Relaxed structures: Im-3m V(110) on P63/mmc MoS2(0001)

11 cells of V(110) on 8 of MoS2(0001), with [3-3-1] along [11-20]; the film is strained by +3.9% and −2.6% in the plane and −0.4% along its normal. The learned potential PET-MAD placed the film on the substrate, for up to three pairs of terminations. DFT then relaxed up to 6 Å on each side of the interface, with the rest of the substrate held and the rest of the film rigid, and the same atoms of each slab alone.

The interface (Mo32S64V66), relaxed in r2SCAN+rVV10:
162
Lattice="6.3495 0 0 0 10.9977 0 0 0 48" pbc="T T F"
S 1.586 0.918 7.026
S 4.761 0.918 7.026
S 3.174 3.667 7.026
S 6.348 3.667 7.026
S 1.586 6.417 7.026
S 4.761 6.417 7.026
S 3.174 9.166 7.026
S 6.348 9.166 7.026
Mo 3.173 1.833 8.581
Mo 6.347 1.833 8.581
Mo 1.585 4.583 8.581
Mo 4.76 4.583 8.581
Mo 3.173 7.332 8.581
Mo 6.347 7.332 8.581
Mo 1.585 10.082 8.581
Mo 4.76 10.082 8.581
S 1.585 0.918 10.137
S 4.76 0.918 10.137
S 3.173 3.668 10.137
S 6.347 3.668 10.137
S 1.585 6.417 10.137
S 4.76 6.417 10.137
S 3.173 9.167 10.137
S 6.347 9.167 10.137
S 0 1.833 13.187
S 3.175 1.833 13.187
S 1.587 4.582 13.187
S 4.762 4.582 13.187
S 0 7.332 13.187
S 3.175 7.332 13.187
S 1.587 10.081 13.187
S 4.762 10.081 13.187
Mo 1.587 0.916 14.742
Mo 4.762 0.916 14.742
Mo 0 3.666 14.742
Mo 3.175 3.666 14.742
Mo 1.587 6.415 14.742
Mo 4.762 6.415 14.742
Mo 0 9.165 14.742
Mo 3.175 9.165 14.742
S 0 1.833 16.298
S 3.175 1.833 16.298
S 1.587 4.582 16.298
S 4.762 4.582 16.298
S 0 7.332 16.298
S 3.175 7.332 16.298
S 1.587 10.081 16.298
S 4.762 10.081 16.298
S 1.587 0.916 19.388
S 4.762 0.916 19.388
S 0 3.666 19.388
S 3.175 3.666 19.388
S 1.587 6.415 19.388
S 4.762 6.415 19.388
S 0 9.165 19.388
S 3.175 9.165 19.388
Mo 0 1.833 20.944
Mo 3.175 1.833 20.944
Mo 1.587 4.582 20.944
Mo 4.762 4.582 20.944
Mo 0 7.332 20.944
Mo 3.175 7.332 20.944
Mo 1.587 10.081 20.944
Mo 4.762 10.081 20.944
S 1.587 0.916 22.499
S 4.762 0.916 22.499
S 0 3.666 22.499
S 3.175 3.666 22.499
S 1.587 6.415 22.499
S 4.762 6.415 22.499
S 0 9.165 22.499
S 3.175 9.165 22.499
S 0.046 1.83 25.51
S 3.164 1.868 25.54
S 4.782 10.036 25.543
S 1.557 4.622 25.603
S 4.74 4.587 25.553
S 6.333 7.335 25.609
S 1.636 10.073 25.575
S 3.114 7.292 25.651
Mo 4.787 0.92 27.019
Mo 1.606 0.92 27.1
Mo 6.323 3.642 27.085
Mo 3.15 3.694 27.094
Mo 4.754 6.388 27.116
Mo 0.051 9.197 27.121
Mo 3.205 9.15 27.127
Mo 1.498 6.399 27.197
S 6.339 1.803 28.648
S 3.225 1.842 28.709
S 4.727 4.526 28.708
S 4.799 10.15 28.653
S 6.283 7.43 28.773
S 1.728 10.086 28.814
S 1.45 4.56 28.926
S 3.159 7.213 28.936
V 1.194 6.463 30.502
V 2.149 0.53 30.649
V 0.314 9.4 30.56
V 3.485 5.407 30.672
V 5.063 7.364 30.749
V 2.756 8.607 30.686
V 4.007 2.452 30.819
V 5.772 4.431 30.797
V 6.243 1.487 30.924
V 1.739 3.405 30.883
V 4.462 10.457 30.899
V 5.445 5.989 32.745
V 3.067 6.973 32.733
V 0.775 7.965 32.7
V 4.23 0.984 32.849
V 1.95 1.941 32.848
V 3.707 4.017 32.804
V 1.43 5.015 32.778
V 4.776 8.927 32.776
V 2.435 9.967 32.762
V 0.16 10.913 32.818
V 6.023 3.011 32.864
V 2.197 0.46 34.877
V 6.271 1.478 34.927
V 3.961 2.489 34.898
V 1.669 3.501 34.925
V 5.71 4.512 34.89
V 3.382 5.504 34.897
V 1.082 6.501 34.857
V 5.103 7.48 34.868
V 2.772 8.465 34.874
V 0.465 9.46 34.866
V 4.503 10.46 34.903
V 4.238 0.985 36.961
V 1.929 1.984 36.961
V 5.97 2.984 36.961
V 3.661 3.984 36.961
V 1.352 4.984 36.961
V 5.393 5.984 36.961
V 3.084 6.983 36.961
V 0.775 7.983 36.961
V 4.815 8.983 36.961
V 2.506 9.983 36.961
V 0.198 10.982 36.961
V 2.221 0.479 39.088
V 6.262 1.479 39.088
V 3.953 2.478 39.088
V 1.644 3.478 39.088
V 5.685 4.478 39.088
V 3.376 5.478 39.088
V 1.067 6.478 39.088
V 5.108 7.477 39.088
V 2.799 8.477 39.088
V 0.49 9.477 39.088
V 4.53 10.477 39.088
V 4.244 0.975 41.041
V 1.935 1.975 41.041
V 5.975 2.975 41.041
V 3.667 3.975 41.041
V 1.358 4.974 41.041
V 5.398 5.974 41.041
V 3.089 6.974 41.041
V 0.78 7.974 41.041
V 4.821 8.973 41.041
V 2.512 9.973 41.041
V 0.203 10.973 41.041

The strained slab of Im-3m V(110) alone (V66), relaxed in r2SCAN+rVV10:
66
Lattice="6.3495 0 0 0 10.9977 0 0 0 24" pbc="T T F"
V 2.218 0.478 6.901
V 6.258 1.478 6.901
V 3.949 2.478 6.901
V 1.64 3.478 6.901
V 5.681 4.478 6.901
V 3.372 5.477 6.901
V 1.063 6.477 6.901
V 5.104 7.477 6.901
V 2.795 8.477 6.901
V 0.486 9.477 6.901
V 4.527 10.476 6.901
V 4.237 0.98 8.862
V 1.928 1.98 8.862
V 5.969 2.98 8.862
V 3.66 3.979 8.862
V 1.351 4.979 8.862
V 5.391 5.979 8.862
V 3.082 6.979 8.862
V 0.774 7.979 8.862
V 4.814 8.978 8.862
V 2.505 9.978 8.862
V 0.196 10.978 8.862
V 2.215 0.482 10.979
V 6.256 1.482 10.979
V 3.947 2.481 10.979
V 1.638 3.481 10.979
V 5.678 4.481 10.979
V 3.369 5.481 10.979
V 1.06 6.481 10.979
V 5.101 7.48 10.979
V 2.792 8.48 10.979
V 0.483 9.48 10.979
V 4.524 10.48 10.979
V 4.235 0.981 13.037
V 1.926 1.981 13.037
V 5.967 2.981 13.037
V 3.658 3.981 13.037
V 1.349 4.98 13.037
V 5.39 5.98 13.037
V 3.081 6.98 13.037
V 0.772 7.98 13.037
V 4.813 8.979 13.037
V 2.504 9.979 13.037
V 0.195 10.979 13.037
V 2.219 0.476 15.164
V 6.259 1.475 15.164
V 3.95 2.475 15.164
V 1.642 3.475 15.164
V 5.682 4.475 15.164
V 3.373 5.474 15.164
V 1.064 6.474 15.164
V 5.105 7.474 15.164
V 2.796 8.474 15.164
V 0.487 9.474 15.164
V 4.528 10.473 15.164
V 4.241 0.972 17.117
V 1.932 1.972 17.117
V 5.973 2.971 17.117
V 3.664 3.971 17.117
V 1.355 4.971 17.117
V 5.396 5.971 17.117
V 3.087 6.971 17.117
V 0.778 7.97 17.117
V 4.818 8.97 17.117
V 2.509 9.97 17.117
V 0.201 10.97 17.117
